Relaxed structures from a DFT study of the aqueous cleavage of the Si-O bond of Si(OH)3-OZr(OH)3 (a cluster model of a silicate of Zr) by water; 3 further explicit waters

They can include metastable forms and fragments. Learned potentials proposed many of the starting structures.

The reactants' complex (14 H, 11 O, 1 Si and 1 Zr atoms, singlet), relaxed in B3LYP-D4 in a continuum of water:
27
pbc="F F F"
O -0.382 -2.521 0.098
Zr -0.816 -0.847 1.19
O -0.21 -1.446 3.014
O 1.43 -0.182 1.042
O -0.952 0.386 -0.448
Si -0.736 1.817 -1.135
O 0.529 1.829 -2.172
O -0.527 2.868 0.131
O -2.037 2.398 -1.959
O -2.791 -1.123 1.463
O 0.999 -2.354 -2.185
O 2.283 -0.118 -1.5
O -0.931 1.248 2.259
H -0.287 -3.392 0.509
H 0.404 -1.099 3.674
H 1.842 -0.155 0.136
H 1.246 1.17 -1.989
H -0.475 3.822 -0.022
H -2.192 2.069 -2.856
H 2.052 -0.656 1.615
H -3.234 -1.341 2.295
H 1.879 -0.966 -1.843
H 0.446 -2.447 -1.358
H 0.362 -2.207 -2.901
H 3.22 -0.133 -1.746
H -0.366 1.375 3.036
H -0.755 2.006 1.651

The products' complex (14 H, 11 O, 1 Si and 1 Zr atoms, singlet), relaxed in B3LYP-D4 in a continuum of water:
27
pbc="F F F"
O -1.446 1.677 -1.017
Zr -1.051 1.054 0.909
O -2.962 1.001 1.528
O -0.573 2.814 1.782
O -0.791 -0.947 0.478
Si 0.42 -0.768 -2.814
O -0.514 -1.8 -1.977
O 0.766 -1.543 -4.212
O -0.265 0.672 -3.116
O 1.194 1.129 0.223
O 1.8 -0.416 -1.951
O 0.964 -2.126 2.447
O -0.171 0.274 2.921
H -2.343 1.96 -1.247
H -3.589 0.282 1.369
H 0.145 3.057 2.381
H -0.673 -1.519 -1.018
H 1.256 -1.071 -4.902
H -0.728 1.113 -2.333
H -0.21 -1.52 1.01
H 1.575 2.01 0.088
H 0.765 -2.889 3.012
H 2.364 -1.158 -1.681
H 1.485 0.578 -0.545
H 1.921 -2.164 2.292
H 0.319 -0.587 2.9
H 0.341 0.886 3.471

An intermediate (14 H, 11 O, 1 Si and 1 Zr atoms, singlet), relaxed in B3LYP-D4 in a continuum of water:
27
pbc="F F F"
O -1.412 -1.926 -0.018
Zr -1.666 -0.175 1.174
O -3.664 -0.24 1.217
O -1.243 -1.088 2.912
O 0.702 -0.128 0.822
Si 1.663 -0.504 -0.54
O 0.898 -0.466 -2.029
O 2.179 1.144 -0.633
O 3.161 -1.196 -0.337
O -1.385 1.75 1.712
O 0.985 -2.268 -0.359
O 0.077 2.918 -0.552
O -1.5 0.768 -0.961
H -1.856 -1.98 -0.877
H -4.235 -0.978 0.963
H -0.369 -1.184 3.315
H 0.623 -1.323 -2.386
H 2.76 1.356 -1.377
H 3.891 -0.562 -0.28
H 0.948 0.734 1.198
H -0.933 2.418 1.17
H 0.18 3.65 -1.178
H -0.094 -2.227 -0.207
H 1.374 -2.786 0.364
H 0.905 2.378 -0.62
H -0.933 0.259 -1.574
H -1.055 1.656 -0.918

An intermediate (14 H, 11 O, 1 Si and 1 Zr atoms, singlet), relaxed in B3LYP-D4 in a continuum of water:
27
pbc="F F F"
O -1.995 1.851 -0.602
Zr -1.142 1.134 1.086
O -2.746 0.393 2.005
O -0.849 2.81 2.129
O -0.711 -0.661 -0.104
Si -0.025 -1.103 -1.784
O -0.961 0.09 -2.472
O -0.523 -2.666 -1.413
O 0.621 -1.624 -3.308
O 0.969 1.619 0.223
O 1.491 -0.589 -1.163
O 2.156 -1.379 1.382
O 0.212 -0.02 2.538
H -1.902 2.755 -0.935
H -2.861 -0.122 2.815
H -0.102 3.418 2.207
H -1.416 0.704 -1.851
H -0.325 -3.296 -2.121
H 0.751 -0.91 -3.947
H -0.79 -1.464 0.433
H 1.05 2.44 -0.285
H 1.963 -1.177 0.434
H 2.212 -0.669 -1.806
H 1.316 0.885 -0.353
H 2.062 -2.34 1.464
H 0.963 -0.562 2.148
H 0.583 0.484 3.279
